Relaxed structures: P4mm BaTiO3(100) on Amm2 KNbO3(100)

2 cells of BaTiO3(100) on 2 of KNbO3(100), with [01-1] along [010]; the film is strained by +1.2% and −0.3% in the plane and −0.2% along its normal. The learned potential PET-MAD placed the film on the substrate, for up to three pairs of terminations. DFT then relaxed up to 6 Å on each side of the interface, with the rest of the substrate held and the rest of the film rigid, and the same atoms of each slab alone.

The interface (10 Ba, 10 K, 10 Nb, 60 O and 10 Ti atoms), relaxed in r2SCAN+rVV10:
100
Lattice="-4.0121 4.025 0 -4.038 -4.025 0 0 0 53.76" pbc="T T F"
K -3.964 0.061 6.971
O -5.939 2.098 7.068
Nb -2.054 -2.048 8.822
O -4.005 -1.91 8.942
O -5.933 0.022 8.946
O -1.949 0.147 8.962
O -3.867 2.069 8.962
Nb -2.005 2.011 9.234
K -8.046 0.001 11.029
O -5.977 -1.949 11.075
K -4.016 0.008 11.056
O -5.964 2.078 11.133
Nb -2.086 -2.08 13.076
O -3.967 -1.966 13.076
O -5.991 0.064 13.076
O -1.966 0.064 13.076
Nb -2.074 1.945 13.076
O -3.954 2.059 13.076
O -5.982 -1.951 15.058
O -1.957 -1.951 15.058
K -4.038 -0.013 15.058
K -0.013 -0.013 15.058
Nb -2.086 -2.08 17.041
O -3.967 -1.966 17.041
O -5.991 0.064 17.041
O -1.966 0.064 17.041
Nb -2.074 1.945 17.041
O -3.954 2.059 17.041
O -5.982 -1.951 19.024
O -1.957 -1.951 19.024
K -4.038 -0.013 19.024
K -0.013 -0.013 19.024
Nb -2.086 -2.08 21.007
O -3.967 -1.966 21.007
O -5.991 0.064 21.007
O -1.966 0.064 21.007
Nb -2.074 1.945 21.007
O -3.954 2.059 21.007
K -4.034 -4.02 23.026
O -5.982 -1.952 22.982
O -1.952 -1.946 22.997
K -4.026 -0.002 23.049
Nb -2.034 -2.028 24.845
O -3.889 -1.943 25.054
O -1.91 0.046 25.077
O -5.966 0.143 25.055
O -3.972 2.115 25.077
Nb -2.054 1.965 25.161
O -5.952 -1.922 26.971
K -3.973 -3.96 27.12
O -3.851 -1.936 28.989
O -1.905 0.112 28.985
O -5.958 0.174 28.991
Ti -2.078 1.939 28.958
O -3.905 2.115 28.985
Ti -6.063 1.976 29.186
Ba -4.02 0.003 30.907
O -5.971 -1.943 30.972
Ba -8.029 0.019 30.956
O -5.954 2.085 31.015
Ti -2.061 1.961 32.941
Ti -2.07 -2.06 33.024
O -3.916 -1.947 32.976
O -5.971 0.11 32.973
O -1.946 0.1 32.969
O -3.912 2.078 32.971
Ba -4.027 -3.985 34.957
O -5.973 -1.973 34.957
Ba -4.014 0.04 34.957
O -5.96 2.052 34.957
O -3.926 -1.972 36.941
Ti -2.063 -1.973 36.941
O -5.976 0.04 36.942
O -1.951 0.04 36.942
O -3.913 2.053 36.941
Ti -2.05 2.052 36.941
Ba -4.027 -3.985 38.926
O -5.973 -1.973 38.926
Ba -4.014 0.04 38.926
O -5.96 2.052 38.926
O -3.926 -1.972 40.911
Ti -2.063 -1.973 40.911
O -5.976 0.04 40.911
O -1.951 0.04 40.911
O -3.913 2.053 40.911
Ti -2.05 2.052 40.911
Ba -4.026 -3.997 42.865
O -5.973 -1.963 42.876
Ba -4.013 0.028 42.865
O -5.96 2.062 42.876
O -3.948 -1.966 44.901
Ti -2.044 -2.033 44.916
O -5.985 0.071 44.901
O -1.96 0.071 44.901
Ti -2.031 1.992 44.916
O -3.935 2.059 44.901
O -5.973 -1.951 46.803
Ba -8.041 0.008 46.753
Ba -4.016 0.008 46.753
O -5.96 2.074 46.803

The strained slab of P4mm BaTiO3(100) alone (10 Ba, 30 O and 10 Ti atoms), relaxed in r2SCAN+rVV10:
50
Lattice="-4.0121 4.025 0 -4.038 -4.025 0 0 0 32" pbc="T T F"
O -3.857 -1.903 7.106
O -5.923 0.167 7.105
O -1.898 0.169 7.105
O -3.846 2.122 7.106
Ti -6.068 1.97 7.219
Ti -2.044 1.971 7.219
Ba -8.021 0.026 9.003
Ba -3.995 0.025 9.003
O -5.957 -1.931 9.088
O -5.944 2.093 9.089
Ti -2.062 -2.055 11.09
O -3.908 -1.936 11.077
O -5.96 0.117 11.074
O -1.935 0.117 11.074
Ti -2.05 1.97 11.09
O -3.895 2.089 11.077
Ba -4.017 -3.976 13.055
O -5.963 -1.963 13.055
Ba -4.004 0.049 13.055
O -5.95 2.062 13.055
Ti -6.078 -1.963 15.04
O -3.916 -1.963 15.04
Ti -2.053 -1.963 15.04
O -5.966 0.05 15.04
O -1.941 0.05 15.04
O -3.902 2.062 15.04
Ba -4.017 -3.976 17.025
O -5.963 -1.963 17.025
Ba -4.004 0.049 17.025
O -5.95 2.062 17.025
Ti -6.078 -1.963 19.009
O -3.916 -1.963 19.009
Ti -2.053 -1.963 19.009
O -5.966 0.05 19.01
O -1.941 0.05 19.01
O -3.902 2.062 19.009
Ba -4.016 -3.987 20.963
O -5.963 -1.954 20.974
Ba -4.003 0.038 20.963
O -5.95 2.071 20.974
O -3.938 -1.957 22.999
Ti -2.034 -2.024 23.014
O -5.975 0.081 23
O -1.95 0.081 23
Ti -2.021 2.002 23.014
O -3.925 2.068 22.999
O -5.962 -1.942 24.901
Ba -8.031 0.018 24.851
Ba -4.005 0.018 24.851
O -5.95 2.084 24.901

The interface (10 Ba, 10 K, 10 Nb, 60 O and 10 Ti atoms), relaxed in r2SCAN+rVV10:
100
Lattice="-4.0121 4.025 0 -4.038 -4.025 0 0 0 53.76" pbc="T T F"
K -3.964 0.061 6.617
O -5.939 2.098 6.714
Nb -2.054 -2.048 8.468
O -4.005 -1.91 8.588
O -5.933 0.022 8.592
O -1.949 0.147 8.608
O -3.867 2.069 8.608
Nb -2.005 2.011 8.88
O -5.977 -1.949 10.722
K -8.046 0.001 10.675
K -4.016 0.008 10.702
O -5.964 2.078 10.779
Nb -2.086 -2.08 12.722
O -3.967 -1.966 12.722
O -5.991 0.064 12.722
O -1.966 0.064 12.722
Nb -2.074 1.945 12.722
O -3.954 2.059 12.722
O -5.982 -1.951 14.705
O -1.957 -1.951 14.705
K -4.038 -0.013 14.705
K -0.013 -0.013 14.705
Nb -2.086 -2.08 16.687
O -3.967 -1.966 16.687
O -5.991 0.064 16.687
O -1.966 0.064 16.687
Nb -2.074 1.945 16.687
O -3.954 2.059 16.687
O -5.982 -1.951 18.67
O -1.957 -1.951 18.67
K -4.038 -0.013 18.67
K -0.013 -0.013 18.67
Nb -2.086 -2.08 20.653
O -3.967 -1.966 20.653
O -5.991 0.064 20.653
O -1.966 0.064 20.653
Nb -2.074 1.945 20.653
O -3.954 2.059 20.653
O -5.978 -1.947 22.627
O -1.949 -1.943 22.648
K -4.029 -4.016 22.668
K -4.026 -0.001 22.694
Nb -2.017 -2.01 24.486
O -3.88 -1.944 24.738
O -5.968 0.151 24.739
O -1.905 0.032 24.77
O -3.986 2.121 24.77
Nb -2.039 1.98 24.851
O -5.929 -1.897 26.623
K -3.95 -3.938 26.716
O -7.775 0.271 29.341
Ba -5.82 -1.788 29.38
O -3.745 0.275 29.41
Ba -1.805 -1.798 29.47
Ti -3.854 -3.837 31.281
O -3.759 -1.73 31.293
Ti -3.84 0.188 31.264
O -5.75 0.273 31.294
O -1.711 0.257 31.292
O -3.762 2.31 31.291
Ba -5.82 -1.77 33.315
Ba -1.795 -1.77 33.328
O -7.772 0.262 33.3
O -3.742 0.264 33.319
Ti -3.872 -3.772 35.275
O -3.76 -1.759 35.275
O -5.721 0.254 35.275
Ti -3.859 0.253 35.275
O -1.696 0.254 35.275
O -3.747 2.266 35.275
Ba -5.823 -1.759 37.26
Ba -1.798 -1.759 37.26
O -7.769 0.254 37.26
O -3.744 0.254 37.26
Ti -3.872 -3.772 39.245
O -3.76 -1.759 39.245
O -5.721 0.254 39.245
Ti -3.859 0.253 39.245
O -1.696 0.254 39.245
O -3.747 2.266 39.245
Ba -5.823 -1.759 41.23
Ba -1.798 -1.759 41.23
O -7.769 0.254 41.23
O -3.744 0.254 41.23
Ti -3.88 -3.679 43.193
O -3.753 -1.831 43.211
O -5.709 0.226 43.207
O -1.684 0.226 43.207
Ti -3.867 0.346 43.193
O -3.74 2.194 43.211
O -7.764 0.222 45.192
O -3.739 0.222 45.192
Ba -5.817 -1.733 45.275
Ba -1.792 -1.733 45.275
Ti -3.875 -3.679 47.067
Ti -3.862 0.346 47.067
O -3.722 -1.882 47.187
O -5.664 0.195 47.186
O -1.639 0.195 47.186
O -3.709 2.143 47.187

The strained slab of P4mm BaTiO3(100) alone (10 Ba, 30 O and 10 Ti atoms), relaxed in r2SCAN+rVV10:
50
Lattice="-4.0121 4.025 0 -4.038 -4.025 0 0 0 32" pbc="T T F"
Ba -5.812 -1.774 7.148
Ba -1.787 -1.774 7.148
O -7.753 0.292 7.094
O -3.728 0.292 7.094
Ti -3.84 -3.815 8.985
O -3.752 -1.708 9.002
Ti -3.827 0.21 8.985
O -5.728 0.28 9.004
O -1.703 0.281 9.004
O -3.74 2.317 9.002
Ba -5.807 -1.753 11.042
Ba -1.782 -1.753 11.041
O -7.755 0.279 11.022
O -3.73 0.279 11.022
Ti -3.858 -3.755 12.991
O -3.746 -1.741 12.991
O -5.707 0.271 12.991
Ti -3.845 0.27 12.991
O -1.682 0.271 12.991
O -3.733 2.284 12.991
Ba -5.809 -1.742 14.976
Ba -1.784 -1.742 14.976
O -7.755 0.271 14.976
O -3.729 0.271 14.976
Ti -3.858 -3.755 16.961
O -3.746 -1.741 16.961
O -5.707 0.271 16.961
Ti -3.845 0.27 16.961
O -1.682 0.271 16.961
O -3.733 2.284 16.961
Ba -5.809 -1.742 18.946
Ba -1.784 -1.742 18.946
O -7.755 0.271 18.946
O -3.729 0.271 18.946
Ti -3.866 -3.662 20.909
O -3.739 -1.814 20.927
O -5.695 0.244 20.923
O -1.67 0.244 20.923
Ti -3.853 0.363 20.909
O -3.726 2.211 20.927
O -7.75 0.239 22.908
O -3.725 0.239 22.908
Ba -5.803 -1.716 22.991
Ba -1.778 -1.716 22.991
Ti -3.861 -3.662 24.783
Ti -3.848 0.363 24.783
O -3.708 -1.865 24.903
O -5.65 0.212 24.902
O -1.625 0.212 24.902
O -3.695 2.16 24.903
